Relaxed structures from a DFT study of these cases:
- H2 adsorbed on methylated amorphous SiO2 (a model of SiOCH), with 2.8 Si-CH3 and 1.4 OH per nm², carrying the product of O-H* + MoOF4 → O-MoOF3* + HF
- the reaction MoOF3* + H2 → MoHOF2* + HF on methylated amorphous SiO2 (a model of SiOCH), with 2.8 Si-CH3 and 1.4 OH per nm², carrying the product of O-H* + MoOF4 → O-MoOF3* + HF
- the reaction MoOF3* + H2 → MoHF3(OH)* on methylated amorphous SiO2 (a model of SiOCH), with 2.8 Si-CH3 and 1.4 OH per nm², carrying the product of O-H* + MoOF4 → O-MoOF3* + HF

They can include metastable forms and reference structures, such as a clean host or a free molecule. Learned potentials proposed many of the starting structures, and made any amorphous part.

A slab (C4F3H19MoO57Si29), relaxed in r2SCAN+rVV10 with the first 34 atoms held:
113
Lattice="12.0481 0 0 -0.1842 12.0409 0 0 0 27.5" pbc="T T F"
H 6.495 8.504 6
H 1.397 2.37 6.221
H 5.891 4.253 6.189
H 11.44 11.547 6.236
O 0.269 11.59 6.618
O 0.771 2.226 6.933
O 8.161 3.645 7.092
H 10.634 4.226 7.212
Si 6.606 3.958 7.436
Si 6.571 8.685 7.449
Si 0.771 0.764 7.654
O 7.192 10.182 7.744
H 2.94 4.14 7.884
Si 9.444 3.98 8.027
O 5.941 2.668 8.148
O 7.549 7.546 8.092
O 5.076 8.57 8.086
O 2.237 0.405 8.21
O 6.488 5.182 8.481
O 9.145 0.083 8.704
O 11.695 0.874 8.784
O 9.067 5.368 8.81
O 3.884 10.753 8.875
O 9.703 2.679 8.951
Si 7.654 6.183 8.968
Si 7.948 10.878 9
Si 3.326 0.06 9.346
Si 10.2 1.178 9.301
Si 4.285 9.267 9.312
O 8.806 9.659 9.647
O 2.968 8.441 9.835
O 6.863 11.426 10.101
O 5.329 9.28 10.562
O 2.308 11.819 10.685
Si 3.016 4.302 9.328
O 3.027 5.897 9.459
O 4.475 1.161 9.659
Si 5.364 2.513 9.668
O 4.381 3.742 9.992
O 1.794 3.615 10.145
O 7.311 6.463 10.517
Si 2.856 7.022 10.575
O 6.534 2.621 10.809
O 10.327 1.092 10.904
Si 9.204 9.482 11.212
O 1.412 6.786 11.277
O 11.728 3.27 11.543
O 10.682 10.033 11.479
O 4.14 7.03 11.58
Si 1.303 3.32 11.663
O 9.023 7.969 11.72
Si 7.092 11.465 11.715
Si 10.465 2.348 11.915
O 9.033 3.16 11.864
Si 4.97 8.401 11.919
Si 7.574 2.409 12.035
Si 7.677 7.092 11.954
Si 2.011 0.296 12.136
O 7.938 0.845 12.067
O 8.181 10.354 12.096
O 1.971 1.93 12.187
O 0.319 11.832 12.348
O 6.412 7.967 12.516
O 1.688 4.576 12.643
Si 1.16 6.123 12.742
O 5.864 11.264 12.743
Si 11.437 10.602 12.786
O 3.978 9.243 12.871
O 8.004 5.967 13.039
O 11.695 6.133 13.335
O 0.25 9.347 13.311
O 2.745 11.611 13.253
O 10.749 1.83 13.411
O 7.071 2.757 13.538
H 9.182 3.888 13.727
O 1.931 7.174 13.73
O 10.393 11.245 13.88
Si 3.352 10.276 13.959
Si 1.132 8.469 14.357
Si 5.959 11.244 14.411
Si 10.284 0.699 14.459
O 9.153 4.264 14.617
Si 8.498 5.766 14.581
H 7.045 9.112 14.724
H 8.272 10.369 14.715
O 6.217 0.727 14.925
O 8.766 1.014 14.857
Si 7.357 1.871 14.916
Si 11.309 6.458 14.924
O 2.257 9.499 14.878
O 9.72 6.785 14.966
O 4.528 10.709 14.951
F 1.488 1.656 15.105
C 7.268 10.128 15.053
H 6.222 5.485 15.438
O 0.073 7.819 15.392
H 11.398 4.129 15.611
C 7.103 6.054 15.737
H 6.84 7.113 15.724
O 11.208 0.863 15.8
H 0.892 4.961 15.953
C 11.852 5.051 15.982
H 7.247 10.147 16.145
C 7.216 2.774 16.501
H 6.308 3.375 16.538
Mo 0.629 1.483 16.748
H 8.075 3.404 16.713
H 7.358 5.791 16.764
H 11.56 5.187 17.025
H 7.137 2.016 17.285
F 1.81 2.817 17.265
O 1.251 0.114 17.443
F 11.533 2.217 18.002
